Relaxed structures from a DFT study of the reaction Si-Si + HF → Si-F + H-Si of one molecule with one Si-Si bond in amorphous SiOₓ with x = 1.5 (modelled as Si44O66)

They can include metastable forms, forms that only their symmetry keeps from distorting, and reference structures, such as a clean host or a free molecule. Many lattices were held, and may come from another functional. Learned potentials proposed many of the starting structures, and made any amorphous part.

A cell of the film with the gas or its products, at a minimum along the reaction's path (1 F, 1 H, 66 O and 44 Si atoms), relaxed in r2SCAN+rVV10:
112
Lattice="12.0841 -0.2065 0.1246 -0.2069 12.0452 -0.0414 0.1246 -0.0413 11.9298" pbc="T T T"
Si 6.664 8.259 0.147
O 4.572 4.83 0.305
Si 9.536 11.213 0.478
Si 4.113 3.32 0.639
Si 3.215 8.456 0.725
O 10.67 3.92 0.881
O 2.578 3.332 1.146
Si 8.784 8.26 1.055
Si 0.718 7.097 1.194
O 9.333 9.787 1.21
O 1.171 5.551 1.276
O 9.708 0.355 1.583
O 1.938 8.06 1.652
Si 5.209 8.721 1.815
O 5.077 2.856 1.864
F 8.212 3.946 2.003
Si 1.669 4.261 2.117
O 11.524 7.147 2.251
Si 10.848 3.329 2.414
O 5.588 10.198 2.405
O 0.39 3.355 2.543
O 8.927 7.596 2.527
H 7.735 3.393 2.611
Si 9.988 1.211 2.92
O 5.529 7.499 2.852
Si 10.265 7.067 3.286
O 3.571 11.691 3.31
Si 5.54 3.291 3.382
O 5.809 4.921 3.522
Si 5.072 11.128 3.6
O 8.586 1.512 3.69
O 6.271 0.325 3.868
O 10.895 0.298 3.911
Si 5.206 6.38 3.954
Si 2.601 4.93 4.125
Si 10.206 4.909 4.08
O 3.593 6.255 4.103
O 1.068 11.689 4.135
Si 7.069 1.702 4.24
Si 2.75 0.195 4.485
O 2.735 1.807 4.492
O 10.649 8.043 4.518
Si 3.72 3.056 4.854
O 4.983 10.202 4.938
Si 11.71 11.744 4.956
O 8.99 4.498 5.13
O 11.514 5.096 5.055
O 5.844 6.891 5.334
Si 0.853 4.969 5.599
O 11.198 10.36 5.587
Si 10.73 8.845 5.912
O 3.096 11.752 5.905
O 0.053 0.952 6.078
O 0.784 3.486 6.258
Si 4.324 10.76 6.333
O 10.314 2.618 6.428
O 4.053 3.118 6.456
Si 9.018 3.614 6.515
Si 7.169 2.192 6.564
O 1.122 6.058 6.749
O 7.881 10.437 6.778
Si 11.802 2.168 6.872
Si 6.18 7.154 6.881
O 11.816 8.126 6.92
O 7.632 7.848 6.996
O 2.376 8.316 7.127
Si 8.721 9.055 7.11
O 5.494 11.634 7.05
O 7.895 0.94 7.382
Si 1.001 7.515 7.404
O 6.282 5.714 7.588
O 5.018 8.02 7.621
Si 7.018 11.545 7.589
Si 5.112 2.817 7.668
Si 3.725 9.017 7.689
O 9.214 4.51 7.863
O 11.951 2.006 8.463
O 4.454 1.743 8.713
Si 5.8 4.726 8.781
O 0.896 7.23 8.991
O 10.894 10.41 9.121
O 3.466 9.524 9.207
O 6.964 11.266 9.175
Si 9.594 9.362 9.251
Si 8.72 4.716 9.4
O 7.166 4.275 9.577
Si 0.447 1.633 9.734
O 8.831 6.306 9.699
O 4.771 5.539 9.751
O 2.059 1.886 9.857
Si 3.612 1.455 10.072
O 1.188 10.596 10.104
Si 0.008 6.7 10.235
Si 11.856 11.192 10.191
Si 9.97 7.315 10.302
Si 2.784 10.448 10.349
Si 7.81 10.422 10.265
O 9.65 3.861 10.416
O 3.469 11.916 10.351
O 12.065 4.873 10.608
O 6.76 9.334 10.867
O 11.758 2.286 11.007
Si 11.06 3.732 11.219
O 4.301 2.296 11.285
Si 4.858 6.076 11.279
O 8.406 11.434 11.398
O 6.321 6.754 11.49
O 3.702 7.161 11.631
O 0.616 7.407 11.565
O 11.085 11.12 11.632
O 3.028 9.738 11.773
O 9.815 7.369 11.939

A cell of the film with the gas or its products, at a minimum along the reaction's path (1 F, 1 H, 66 O and 44 Si atoms), relaxed in r2SCAN+rVV10:
112
Lattice="12.0841 -0.2065 0.1246 -0.2069 12.0452 -0.0414 0.1246 -0.0413 11.9298" pbc="T T T"
Si 6.666 8.261 0.155
O 4.505 4.877 0.307
Si 9.523 11.219 0.496
Si 4.132 3.348 0.644
Si 3.214 8.496 0.725
O 10.586 3.957 0.891
F 7.811 2.793 1.09
Si 8.788 8.262 1.064
H 6.866 2.743 1.16
O 1.243 5.541 1.22
Si 0.743 7.08 1.182
O 9.326 9.789 1.222
O 2.648 3.292 1.274
O 9.688 0.343 1.615
O 1.94 8.07 1.644
O 5.243 2.91 1.78
Si 5.212 8.75 1.818
Si 1.675 4.276 2.136
O 11.555 7.076 2.265
Si 10.816 3.338 2.406
O 5.601 10.222 2.412
O 0.362 3.397 2.51
O 8.956 7.591 2.531
Si 9.971 1.224 2.93
O 5.533 7.527 2.852
Si 10.292 7.068 3.299
O 3.579 11.703 3.309
Si 5.607 3.319 3.374
O 5.853 4.955 3.502
Si 5.085 11.155 3.606
O 8.616 1.5 3.772
O 10.937 0.344 3.899
O 6.275 0.357 3.867
Si 5.221 6.4 3.95
Si 10.183 4.918 4.099
Si 2.592 4.962 4.139
O 3.608 6.267 4.095
Si 7.086 1.733 4.249
O 1.081 11.706 4.159
Si 2.763 0.222 4.483
O 2.745 1.833 4.459
O 10.694 8.067 4.509
Si 3.733 3.088 4.8
O 4.994 10.231 4.948
O 11.512 5.063 5.046
Si 11.719 11.779 4.963
O 8.973 4.526 5.155
O 5.847 6.914 5.334
Si 0.85 4.984 5.614
O 11.185 10.396 5.583
Si 10.735 8.877 5.904
O 3.115 11.799 5.906
O 0.053 0.983 6.093
O 0.793 3.512 6.299
Si 4.33 10.794 6.338
O 4.088 3.14 6.401
O 10.316 2.656 6.456
Si 9.006 3.635 6.536
Si 7.17 2.2 6.579
O 1.093 6.098 6.743
O 7.883 10.464 6.783
Si 11.8 2.195 6.897
Si 6.177 7.187 6.881
O 11.814 8.172 6.931
O 7.632 7.876 6.994
O 2.372 8.342 7.144
Si 8.723 9.08 7.103
O 5.497 11.661 7.066
O 7.899 0.962 7.418
Si 0.991 7.548 7.412
Si 5.106 2.843 7.65
O 6.273 5.75 7.594
O 5.016 8.057 7.618
Si 7.02 11.565 7.605
Si 3.721 9.052 7.695
O 9.189 4.55 7.872
O 11.938 2.026 8.489
O 4.408 1.795 8.7
Si 5.777 4.754 8.773
O 0.885 7.239 8.996
O 10.895 10.434 9.133
Si 9.598 9.382 9.246
O 3.465 9.561 9.214
O 6.955 11.268 9.188
Si 8.689 4.745 9.408
O 7.136 4.304 9.585
O 4.75 5.568 9.748
O 8.805 6.333 9.716
Si 0.424 1.661 9.767
O 2.035 1.927 9.898
Si 3.594 1.497 10.07
O 1.184 10.63 10.116
Si -0.008 6.709 10.236
Si 11.847 11.216 10.211
Si 9.961 7.335 10.3
Si 7.812 10.426 10.27
O 3.67 -0.087 10.389
O 9.618 3.879 10.41
Si 2.782 10.487 10.355
O 12.031 4.885 10.624
O 6.775 9.32 10.863
O 11.725 2.309 11.039
Si 11.012 3.752 11.231
O 4.299 2.336 11.283
Si 4.835 6.113 11.271
O 8.397 11.433 11.411
O 6.309 6.755 11.509
O 3.7 7.221 11.608
O 0.608 7.412 11.565
O 11.074 11.133 11.651
O 3.026 9.787 11.785
O 9.822 7.386 11.939

A cell of the film with the gas or its products, at a minimum along the reaction's path (1 F, 1 H, 66 O and 44 Si atoms), relaxed in r2SCAN+rVV10:
112
Lattice="12.0841 -0.2065 0.1246 -0.2069 12.0452 -0.0414 0.1246 -0.0413 11.9298" pbc="T T T"
O 4.525 4.881 0.211
Si 6.656 8.289 0.169
Si 9.691 11.121 0.505
Si 4.089 3.377 0.593
Si 3.181 8.516 0.578
O 10.523 3.744 0.934
Si 8.798 8.195 1.042
O 2.582 3.413 1.184
O 1.105 5.595 1.213
Si 0.688 7.153 1.166
O 9.502 9.657 1.167
O 1.946 8.095 1.558
O 9.899 0.222 1.65
Si 5.121 8.86 1.741
O 5.092 2.938 1.81
Si 1.621 4.346 2.101
O 5.492 10.369 2.233
O 11.532 7.209 2.276
Si 10.813 3.208 2.482
O 0.371 3.408 2.539
O 8.908 7.543 2.525
F 7.984 2.368 2.826
Si 10.273 0.953 3.037
O 5.256 7.823 2.982
O 5.41 5.202 3.215
Si 5.301 3.563 3.313
Si 10.26 7.046 3.287
O 3.701 11.958 3.338
Si 5.179 11.305 3.489
O 6.475 0.438 3.587
O 11.537 0.167 3.67
Si 4.96 6.584 3.939
H 6.564 3.22 3.986
Si 7.634 1.425 4.129
Si 10.155 4.881 4.078
Si 2.435 5.091 4.13
O 9.095 0.695 4.164
O 3.365 6.46 4.234
O 2.602 1.9 4.521
O 1.381 11.474 4.5
Si 2.914 0.32 4.593
O 10.591 7.977 4.565
Si 3.554 3.204 4.799
O 5.171 10.41 4.857
Si -0.148 11.839 4.874
O 8.908 4.529 5.103
O 11.389 5.08 5.142
O 5.773 6.836 5.298
O 11.239 10.302 5.549
Si 0.753 4.972 5.63
Si 10.736 8.816 5.934
O 3.651 -0.003 6.01
O 12.109 0.706 6.203
O 0.747 3.466 6.239
O 10.291 2.613 6.318
Si 4.483 10.825 6.29
Si 7.196 2.166 6.401
O 4.022 3.259 6.368
Si 8.994 3.609 6.462
Si 11.753 2.144 6.828
O 1.079 6.022 6.8
Si 6.176 7.18 6.813
O 7.585 7.961 6.846
O 8.059 10.546 6.872
O 11.807 8.094 6.95
O 2.354 8.31 7.118
Si 8.743 9.071 7.124
O 5.615 11.495 7.218
O 7.883 1.036 7.409
Si 0.995 7.493 7.434
Si 5.104 2.865 7.527
O 4.996 8.018 7.549
O 6.391 5.777 7.568
Si 3.728 9.045 7.568
Si 7.146 11.603 7.689
O 9.233 4.435 7.844
O 11.845 2.02 8.43
O 4.427 1.852 8.627
Si 5.841 4.745 8.693
O 0.895 7.191 9.022
O 3.531 9.621 9.072
O 10.857 10.373 9.102
Si 9.575 9.309 9.287
O 7.142 11.402 9.283
Si 8.714 4.666 9.367
O 7.159 4.226 9.524
O 8.806 6.265 9.62
Si 0.398 1.643 9.678
O 4.811 5.562 9.663
O 2.014 1.919 9.751
O 1.214 10.642 9.88
Si 3.579 1.529 9.98
Si 11.86 11.186 10.108
Si 2.796 10.516 10.198
O 3.674 -0.056 10.293
Si 9.93 7.244 10.291
Si 7.875 10.439 10.347
O 9.62 3.844 10.427
Si 12.055 6.465 10.374
O 12.014 4.862 10.731
O 6.755 9.404 10.92
O 11.74 2.268 10.992
O 4.221 2.355 11.234
Si 4.849 6.12 11.187
Si 11.003 3.683 11.27
O 6.301 6.806 11.463
O 3.684 7.213 11.499
O 8.526 11.391 11.494
O 0.528 7.469 11.551
O 2.956 9.782 11.621
O 11.209 11.061 11.604
O 9.724 7.196 11.928

A cell of the film after the reaction (1 F, 1 H, 66 O and 44 Si atoms), relaxed in r2SCAN+rVV10:
112
Lattice="12.0841 -0.2065 0.1246 -0.2069 12.0452 -0.0414 0.1246 -0.0413 11.9298" pbc="T T T"
O 4.211 4.968 0.099
Si 6.645 8.24 0.216
Si 4.029 3.429 0.533
Si 9.567 11.146 0.469
Si 3.175 8.603 0.629
O 10.553 3.813 0.907
Si 8.785 8.199 1.068
O 2.555 3.301 1.193
O 1.178 5.568 1.237
Si 0.734 7.118 1.175
O 9.388 9.708 1.186
O 9.715 0.28 1.589
O 1.952 8.104 1.583
O 5.155 3.168 1.662
Si 5.133 8.906 1.77
Si 1.664 4.296 2.118
O 11.556 7.155 2.261
O 5.521 10.388 2.323
Si 10.835 3.253 2.437
O 0.377 3.397 2.548
O 8.954 7.545 2.542
Si 10.157 1.055 2.933
F 6.549 1.556 3.028
Si 5.67 3.754 3.11
O 5.431 5.386 3.127
O 5.291 7.951 3.064
H 7.14 3.718 3.253
Si 10.303 7.032 3.296
O 4.236 0.034 3.596
O 11.26 0.142 3.688
Si 5.236 11.014 3.768
O 8.906 1.177 3.971
Si 4.937 6.681 3.951
Si 10.201 4.871 4.085
Si 2.587 5.047 4.104
O 1.408 11.808 4.146
O 3.328 6.534 4.154
Si 7.352 1.098 4.357
O 6.622 11.612 4.362
O 2.934 2.029 4.534
Si 3.023 0.426 4.597
O 10.666 7.97 4.558
Si 3.943 3.306 4.733
Si -0.099 11.899 4.737
O 11.527 5.008 5.032
O 4.711 10.027 4.958
O 8.985 4.526 5.148
O 5.683 6.845 5.364
O 11.528 10.263 5.442
Si 0.865 4.901 5.594
Si 10.863 8.855 5.891
O 0.074 0.907 6.002
O 3.212 11.93 6.048
O 10.323 2.578 6.326
O 0.803 3.423 6.258
O 4.212 3.431 6.345
Si 4.275 10.731 6.388
Si 7.155 2.159 6.499
Si 9.018 3.557 6.468
O 7.646 7.986 6.737
Si 11.793 2.109 6.811
O 1.097 5.987 6.755
Si 6.215 7.231 6.829
O 8.08 10.561 6.824
O 11.883 8.099 6.939
Si 8.803 9.101 7.046
O 5.564 11.472 7.038
O 2.44 8.19 7.202
Si 1.032 7.436 7.428
O 7.811 0.991 7.487
Si 5.149 2.954 7.59
O 6.47 5.837 7.598
O 5.103 8.098 7.647
Si 7.06 11.533 7.626
Si 3.735 8.994 7.743
O 9.205 4.376 7.863
O 11.846 1.944 8.409
O 4.384 1.907 8.594
Si 5.863 4.843 8.731
O 0.896 7.132 9.008
O 10.854 10.391 9.098
Si 9.585 9.303 9.231
O 6.97 11.213 9.201
O 3.485 9.514 9.256
Si 8.714 4.679 9.38
O 7.151 4.3 9.594
O 4.822 5.718 9.631
O 8.85 6.278 9.61
Si 0.385 1.624 9.682
O 1.99 1.929 9.756
Si 3.56 1.551 9.953
O 1.179 10.632 9.973
Si 11.828 11.187 10.142
O 3.658 -0.044 10.228
Si 9.962 7.27 10.286
Si 7.816 10.354 10.274
Si 2.766 10.535 10.283
O 9.613 3.849 10.436
Si 12.072 6.452 10.378
O 12.031 4.843 10.695
O 6.773 9.271 10.895
O 11.71 2.258 10.979
O 4.215 2.379 11.193
Si 11.01 3.691 11.245
Si 4.763 6.208 11.176
O 8.432 11.36 11.399
O 3.681 7.386 11.457
O 6.247 6.738 11.597
O 0.578 7.425 11.556
O 11.112 11.082 11.612
O 2.931 9.927 11.766
O 9.744 7.272 11.92

A cell of the film with the gas or its products, at a minimum along the reaction's path (1 F, 1 H, 66 O and 44 Si atoms), relaxed in r2SCAN+rVV10:
112
Lattice="12.1691 0.0529 -0.1121 0.053 12.0625 -0.1557 -0.1116 -0.1557 11.8774" pbc="T T T"
Si 7.645 4.631 -0.127
O 2.245 6.094 0.056
O 0.723 0.702 0.169
O 2.818 11.16 0.297
O 3.127 1.668 0.667
O 5.51 7.361 0.701
Si 1.831 7.543 0.672
O 0.22 7.724 0.733
O 8.659 10.953 0.786
Si 2.105 0.477 1.018
Si 11.254 6.643 0.975
O 6.898 0.974 1.216
O 7.615 4.914 1.46
O 12.089 5.369 1.577
Si 7.875 11.933 1.799
O 10.156 7.196 2.025
O 2.415 7.675 2.184
Si 5.447 7.09 2.318
O 1.847 0.427 2.62
O 6.901 10.96 2.641
O 8.946 0.646 2.812
O 2.398 5.128 2.829
Si 7.24 5.675 2.856
Si 3.271 6.525 2.99
O 5.682 8.575 3.017
O 8.315 8.731 2.997
Si 0.763 5.102 3.055
Si 9.028 7.267 3.21
O 11.034 2.259 3.424
Si 6.956 9.52 3.376
F 9.692 4.583 3.491
O 6.781 4.518 3.949
O 0.477 6.443 3.943
Si 9.905 1.213 3.961
Si 12.139 3.293 4.058
Si 1.751 0.842 4.207
O 1.363 2.419 4.357
H 9.58 4.907 4.401
O 10.786 12.038 4.476
O 3.412 6.808 4.587
O 3.201 0.71 4.931
O 8.931 1.935 5.03
O 5.025 2.649 4.956
O 7.001 9.85 4.953
O 0.822 8.754 5.242
Si 6 3.93 5.253
Si 0.265 7.219 5.338
Si 10.104 7.188 5.325
Si 0.056 11.945 5.383
O 5.641 0.084 5.504
O 11.613 3.78 5.526
Si 4.537 1.257 5.66
O 9.737 5.602 5.789
O 5.123 5.153 5.868
Si 4.206 6.501 5.98
Si 6.356 10.835 6.077
O 7.093 3.356 6.308
O 5.163 7.782 6.292
O 9.454 8.269 6.367
Si 0.589 9.93 6.353
Si 8.413 2.431 6.474
O 1.096 6.466 6.51
Si 10.592 4.439 6.587
O 11.954 0.92 6.742
O 9.547 3.36 7.148
Si 5.143 9.164 7.228
O 1.961 10.241 7.175
O 4.346 1.452 7.274
O 11.646 9.437 7.314
O 8.189 1.167 7.443
O 9.367 10.745 7.36
Si 2.414 6.522 7.484
Si 10.043 9.269 7.528
Si 7.985 11.634 7.547
O 11.377 5.096 7.816
O 3.06 3.536 8.14
Si 2.998 9.446 8.157
O 1.965 1.112 8.252
Si 0.358 1.21 8.325
O 2.401 7.93 8.332
Si 3.32 1.964 8.417
O 12.059 2.734 8.657
Si 2.308 4.767 8.969
Si 0.045 4.258 9.097
O 7.75 8.049 9.14
Si 6.253 8.688 9.212
O 11.983 0.254 9.339
Si 9.334 8.244 9.485
O 3.027 10.143 9.633
O 9.979 6.795 9.777
Si 7.39 11.375 9.797
O 3.807 1.779 9.95
O 5.313 7.623 9.995
O 6.342 10.109 10.017
O 11.489 4.694 10.371
O 6.58 0.651 10.47
Si 12.041 11.738 10.689
O 9.499 9.154 10.832
O 0.63 10.249 10.756
Si 10.29 5.657 10.903
Si 3.301 5.216 11.034
O 6.495 5.434 10.96
Si 2.21 9.968 11.026
O 8.992 4.729 11.133
Si 5.252 6.474 11.134
O 10.516 11.585 11.148
Si 9.151 10.716 11.172
Si 4.06 2.202 11.516
O 7.188 2.927 11.52
O 2.394 8.473 11.575
O 3.798 3.799 11.701
Si 6.298 1.601 11.756

A cell of the film with the gas or its products, at a minimum along the reaction's path (1 F, 1 H, 66 O and 44 Si atoms), relaxed in r2SCAN+rVV10:
112
Lattice="12.1691 0.0529 -0.1121 0.053 12.0625 -0.1557 -0.1116 -0.1557 11.8774" pbc="T T T"
Si 7.678 4.626 -0.105
O 2.233 6.092 0.084
O 0.74 0.707 0.199
O 2.83 11.155 0.327
O 3.148 1.665 0.702
O 5.519 7.373 0.748
Si 1.837 7.546 0.698
O 0.227 7.727 0.781
O 8.711 10.998 0.834
F 10.066 2.85 0.873
Si 2.122 0.475 1.044
Si 11.261 6.636 0.997
O 6.882 0.97 1.243
O 7.705 4.903 1.49
O 12.099 5.363 1.606
H 10.417 2.726 1.744
Si 7.867 11.94 1.83
O 10.173 7.149 2.08
O 2.448 7.679 2.199
Si 5.475 7.075 2.359
O 1.857 0.427 2.648
O 6.91 10.926 2.643
O 8.885 0.676 2.894
O 2.404 5.142 2.885
Si 7.281 5.642 2.885
Si 3.289 6.537 3.027
O 8.312 8.683 3.032
Si 0.769 5.144 3.092
O 5.694 8.55 3.08
Si 9.059 7.239 3.277
O 10.848 2.454 3.389
Si 6.969 9.503 3.411
Si 9.841 1.288 4.014
O 6.819 4.473 3.963
O 0.479 6.491 3.959
Si 12.07 3.362 4.082
Si 1.738 0.847 4.229
O 1.224 2.394 4.345
O 10.78 0.113 4.623
O 3.415 6.861 4.615
O 3.183 0.801 4.963
O 5.051 2.658 4.985
O 7.024 9.873 4.979
O 8.891 1.971 5.113
Si 6.015 3.945 5.279
O 0.791 8.778 5.282
Si 0.25 7.236 5.375
Si 10.088 7.197 5.397
Si 0.071 11.98 5.421
O 5.61 0.073 5.518
O 11.511 3.84 5.524
Si 4.544 1.279 5.692
O 5.13 5.185 5.839
O 9.666 5.702 5.965
Si 4.215 6.529 6
Si 6.363 10.847 6.103
O 5.181 7.797 6.33
O 7.072 3.405 6.384
O 9.478 8.38 6.354
Si 0.583 9.956 6.393
O 1.113 6.476 6.521
Si 8.387 2.479 6.563
Si 10.528 4.506 6.633
O 11.973 0.956 6.774
O 9.533 3.392 7.226
O 1.977 10.264 7.183
O 4.377 1.469 7.308
Si 5.161 9.175 7.269
O 11.658 9.491 7.382
O 9.382 10.817 7.399
O 8.148 1.209 7.519
Si 2.423 6.535 7.504
Si 10.049 9.333 7.557
Si 7.976 11.667 7.59
O 11.41 5.089 7.838
O 3.094 3.559 8.166
Si 3.004 9.465 8.176
O 1.99 1.138 8.259
O 2.404 7.95 8.343
Si 0.385 1.225 8.36
Si 3.345 1.986 8.446
O 12.078 2.732 8.724
Si 2.323 4.782 8.994
Si 0.062 4.263 9.127
O 7.768 8.045 9.174
Si 6.271 8.685 9.255
O 12.033 0.241 9.357
Si 9.351 8.278 9.508
O 3.021 10.155 9.656
O 10.048 6.853 9.795
Si 7.384 11.384 9.838
O 3.812 1.795 9.983
O 5.334 7.617 10.037
O 6.358 10.102 10.067
O 11.51 4.721 10.397
O 6.558 0.653 10.5
Si 12.057 11.748 10.714
O 0.631 10.249 10.802
Si 10.301 5.681 10.905
O 9.497 9.186 10.86
O 6.469 5.411 11.038
O 8.965 4.802 11.067
Si 3.299 5.226 11.067
Si 2.212 9.969 11.053
Si 5.252 6.476 11.185
Si 9.162 10.751 11.203
O 10.527 11.612 11.15
Si 4.069 2.217 11.549
O 7.208 2.927 11.539
O 2.397 8.47 11.592
O 3.786 3.808 11.739
Si 6.304 1.614 11.784

A cell of the film after the reaction (1 F, 1 H, 66 O and 44 Si atoms), relaxed in r2SCAN+rVV10:
112
Lattice="12.1691 0.0529 -0.1121 0.053 12.0625 -0.1557 -0.1116 -0.1557 11.8774" pbc="T T T"
Si 7.725 4.51 -0.048
O 2.496 6.151 0.022
O 0.797 0.697 0.191
O 2.971 11.258 0.285
O 0.541 7.84 0.444
Si 2.131 7.617 0.597
O 8.533 10.85 0.708
O 3.181 1.734 0.844
O 5.616 7.124 0.772
Si 11.53 6.938 0.907
Si 2.168 0.499 1.072
O 6.993 1.018 1.202
O 7.35 4.457 1.523
O 0.034 5.554 1.706
Si 7.911 11.913 1.75
O 10.802 7.869 2.04
F 8.594 6.762 2.11
O 2.566 7.704 2.162
Si 5.62 6.944 2.396
O 1.837 0.345 2.66
O 9.093 0.56 2.669
O 6.924 11.019 2.674
O 2.503 5.16 2.813
Si 6.954 5.085 2.974
Si 0.872 5.164 3.041
Si 3.384 6.555 3.017
Si 9.517 7.75 3.012
O 6.086 8.418 2.976
O 8.659 9.111 3.087
O 10.989 2.357 3.361
Si 7.132 9.58 3.394
O 5.989 3.992 3.74
Si 9.887 1.256 3.873
H 8.131 5.185 3.865
O 0.642 6.424 4.037
Si -0.003 3.268 4.111
Si 1.645 0.772 4.237
O 1.346 2.379 4.311
O 3.428 6.845 4.621
O 10.658 0.089 4.71
O 8.783 1.988 4.797
O 7.01 9.85 4.969
O 2.987 0.457 5.1
Si 10.179 7.214 5.245
O 0.868 8.794 5.246
O 4.565 2.497 5.325
Si 5.628 3.708 5.291
Si 12.143 12.028 5.347
O 11.614 3.833 5.446
Si 0.324 7.255 5.372
O 5.493 -0.02 5.61
O 9.768 5.709 5.743
Si 4.285 1.014 5.886
O 5.004 5.069 5.922
Si 4.172 6.468 6.024
Si 6.337 10.769 6.126
O 6.918 3.235 6.158
O 9.497 8.345 6.21
Si 8.315 2.431 6.281
O 5.207 7.682 6.347
Si 0.597 9.942 6.38
Si 10.536 4.478 6.476
O 1.054 6.547 6.636
O 11.924 0.906 6.858
O 9.429 3.402 6.919
O 8.224 1.142 7.247
Si 5.152 9.083 7.25
O 1.965 10.215 7.219
O 11.664 9.407 7.327
O 9.383 10.722 7.35
O 4.119 1.085 7.506
Si 10.053 9.237 7.471
Si 8.016 11.643 7.498
Si 2.406 6.506 7.563
O 11.303 4.994 7.798
O 2.986 3.363 8.206
Si 3.033 9.422 8.168
O 2.458 7.904 8.445
Si 0.192 1.157 8.498
O 1.788 1.02 8.613
Si 3.188 1.804 8.617
O 11.885 2.684 8.809
Si 2.276 4.661 8.988
O 7.769 7.999 8.965
Si -0.041 4.222 9.123
Si 6.303 8.662 9.204
Si 9.322 8.169 9.412
O 11.736 0.185 9.466
O 3.17 10.208 9.595
O 9.857 6.703 9.821
Si 7.484 11.4 9.757
O 6.5 10.085 9.968
O 3.768 1.706 10.117
O 5.466 7.623 10.116
O 11.494 4.766 10.415
O 6.563 0.584 10.472
O 9.466 9.097 10.751
O 0.815 10.26 10.762
Si 12.085 11.66 10.793
Si 3.448 5.166 10.977
O 6.71 5.39 10.968
Si 10.332 5.726 11.034
Si 2.41 10.042 11.02
Si 5.424 6.376 11.139
Si 9.201 10.657 11.17
O 7.343 2.848 11.319
O 10.641 11.357 11.424
Si 4.119 2.192 11.638
O 9.149 4.764 11.576
O 2.753 8.576 11.583
Si 6.38 1.598 11.721
O 3.908 3.796 11.751

A cell of the film with the gas or its products, at a minimum along the reaction's path (1 F, 1 H, 66 O and 44 Si atoms), relaxed in r2SCAN+rVV10:
112
Lattice="11.9118 0.0779 0.0449 0.0777 11.8658 0.1888 0.0449 0.1892 12.0088" pbc="T T T"
O 3.526 1.667 0.146
O 1.77 11.549 0.24
Si 9.967 3.234 0.259
O 6.229 8.827 0.275
O 6.14 1.245 0.414
O 8.822 4.349 0.631
O 2.979 5.152 0.649
O 1.787 7.488 0.728
O 5.053 3.601 0.901
Si 7.285 9.884 1.016
Si 8.615 5.9 1.088
H 10.741 11.464 1.053
O 10.031 6.726 1.174
Si 10.623 8.246 1.474
Si 1.945 10.652 1.603
Si 3.95 4.458 1.725
F 11.252 11.038 1.747
Si 6.486 11.925 1.694
Si 1.057 8.469 1.801
O 3.588 10.461 1.763
O 0.724 2.82 1.951
Si 11.022 2.734 2.22
O 7.857 5.997 2.525
O 7.533 0.609 2.584
O 4.729 5.539 2.631
O 9.769 8.86 2.732
O 3.092 3.587 2.778
Si 4.596 11.234 2.798
O 1.523 11.529 2.917
O 10.792 1.328 3
Si 8.172 9.136 3.085
O 3.818 0.702 3.226
O 10.547 3.95 3.213
Si 1.726 2.878 3.252
O 1.584 8.093 3.317
Si 2.248 0.672 3.747
Si 7.577 7.014 3.779
O 4.876 10.207 4.049
Si 4.773 5.925 4.204
O 8.004 10.306 4.234
Si 8.125 11.94 4.244
O 6.058 6.896 4.338
Si 10.223 0.776 4.434
O 0.962 3.744 4.422
Si 11.297 4.233 4.648
O 3.381 6.627 4.629
Si 2.458 7.966 4.687
O 11.167 5.819 4.898
O 8.592 6.592 4.98
O 7.122 0.791 5.217
O 4.996 4.665 5.178
Si 3.937 9.695 5.297
O 11.246 11.466 5.258
Si 10.038 6.699 5.654
O 10.627 8.214 5.684
Si 10.08 2.653 5.846
O 8.473 3.046 5.771
O 3.871 2.438 5.945
O 1.391 7.885 5.926
Si 2.457 11.45 5.995
Si 7.107 2.198 6.082
Si 5.153 3.425 6.186
O 4.993 9.111 6.411
Si 0.238 10.873 6.486
Si 11.94 8.626 6.588
Si 3.123 1.406 6.963
O 9.938 6.15 7.18
O 10.496 2.247 7.375
O 7.066 1.864 7.676
O 1.903 2.237 7.664
O 5.156 3.888 7.761
O 11.605 11.67 7.906
Si 5.374 9.053 7.977
O 8.941 0.216 8.133
O 4.22 1.015 8.112
O 11.669 7.95 8.061
Si 10.441 0.874 8.239
O 6.974 9.245 8.259
Si 10.401 7.007 8.48
O 4.89 7.651 8.622
O 4.543 10.245 8.693
Si 7.598 0.875 8.816
O 9.147 7.898 8.924
Si 1.839 2.917 9.133
O 0.575 3.908 9.212
Si 4.738 3.956 9.319
Si 4.812 11.713 9.295
O 3.13 3.849 9.412
Si 7.987 8.851 9.496
O 6.42 11.835 9.49
O 10.803 5.999 9.655
O 10.713 1.315 9.778
O 5.223 5.375 9.894
Si 4.902 6.944 10.098
O 8.763 10.166 10.13
O 8.126 1.632 10.154
O 1.804 1.706 10.211
Si 11.909 5.05 10.333
O 5.331 2.842 10.368
O 3.943 11.824 10.646
O 3.441 7.146 10.761
Si 9.554 1.512 10.921
O 1.15 5.89 10.916
Si 2.72 0.835 11.217
Si 6.74 7.84 11.22
O 11.2 4.194 11.483
Si 9.176 10.358 11.696
Si 2.356 6.51 11.773
Si 5.06 2.493 11.944
O 9.706 11.928 11.938
O 7.696 6.761 11.981
O 10.349 9.302 12.101
